Relaxed structures: AgInSiSe4

In AgInSiSe4, one In atom in 5 was replaced by Zn or Hf. All runs used one cell of 35 atoms, in which the atoms and the lattice relaxed.

Zn substituting for In in AgInSiSe4 (I-4), 1 in 5, relaxed in r2SCAN:
{"group": "I-4", "cell": {"a": 13.0, "c": 10.669}, "sites": [["Ag", "2d", 0, 0.5, 0.75], ["Ag", "8g", 0.1012, 0.1953, 0.243], ["In", "8g", 0.0997, 0.7011, 0.5008], ["Se", "8g", 0.0305, 0.3622, 0.122], ["Se", "8g", 0.0332, 0.8374, 0.8858], ["Se", "8g", 0.0611, 0.8698, 0.3757], ["Se", "8g", 0.0698, 0.3362, 0.6244], ["Se", "8g", 0.2312, 0.7601, 0.1247], ["Si", "2c", 0, 0.5, 0.25], ["Si", "8g", 0.0981, 0.198, 0.7538], ["Zn", "2a", 0, 0, 0]]}

Zn substituting for In in AgInSiSe4 (I-4), 1 in 5, relaxed in PBEsol:
{"group": "I-4", "cell": {"a": 12.66, "c": 10.706}, "sites": [["Ag", "2d", 0, 0.5, 0.75], ["Ag", "8g", 0.1021, 0.1967, 0.2464], ["In", "8g", 0.0996, 0.7006, 0.5013], ["Se", "8g", 0.026, 0.3577, 0.1202], ["Se", "8g", 0.038, 0.8345, 0.8872], ["Se", "8g", 0.057, 0.874, 0.3786], ["Se", "8g", 0.0748, 0.3401, 0.6228], ["Se", "8g", 0.2259, 0.7567, 0.1214], ["Si", "2c", 0, 0.5, 0.25], ["Si", "8g", 0.0979, 0.1974, 0.7537], ["Zn", "2a", 0, 0, 0]]}

Hf substituting for In in AgInSiSe4 (I-4), 1 in 5, spin-polarized, relaxed in r2SCAN:
{"group": "I-4", "cell": {"a": 12.972, "c": 10.879}, "sites": [["Ag", "2d", 0, 0.5, 0.75], ["Ag", "8g", 0.0965, 0.1954, 0.2468], ["Hf", "2a", 0, 0, 0], ["In", "8g", 0.0988, 0.6984, 0.5012], ["Se", "8g", 0.0301, 0.3618, 0.1237], ["Se", "8g", 0.0324, 0.8342, 0.8773], ["Se", "8g", 0.0647, 0.8687, 0.379], ["Se", "8g", 0.0722, 0.3411, 0.6197], ["Se", "8g", 0.2341, 0.7593, 0.1266], ["Si", "2c", 0, 0.5, 0.25], ["Si", "8g", 0.1032, 0.2037, 0.7466]]}

Hf substituting for In in AgInSiSe4 (I-4), 1 in 5, spin-polarized, relaxed in PBEsol:
{"group": "I-4", "cell": {"a": 12.668, "c": 10.864}, "sites": [["Ag", "2d", 0, 0.5, 0.75], ["Ag", "8g", 0.0955, 0.193, 0.2435], ["Hf", "2a", 0, 0, 0], ["In", "8g", 0.0985, 0.6988, 0.5014], ["Se", "8g", 0.0259, 0.3581, 0.1213], ["Se", "8g", 0.0341, 0.8294, 0.8817], ["Se", "8g", 0.0611, 0.8736, 0.3805], ["Se", "8g", 0.0768, 0.3453, 0.6174], ["Se", "8g", 0.2311, 0.7534, 0.126], ["Si", "2c", 0, 0.5, 0.25], ["Si", "8g", 0.1045, 0.2044, 0.7465]]}
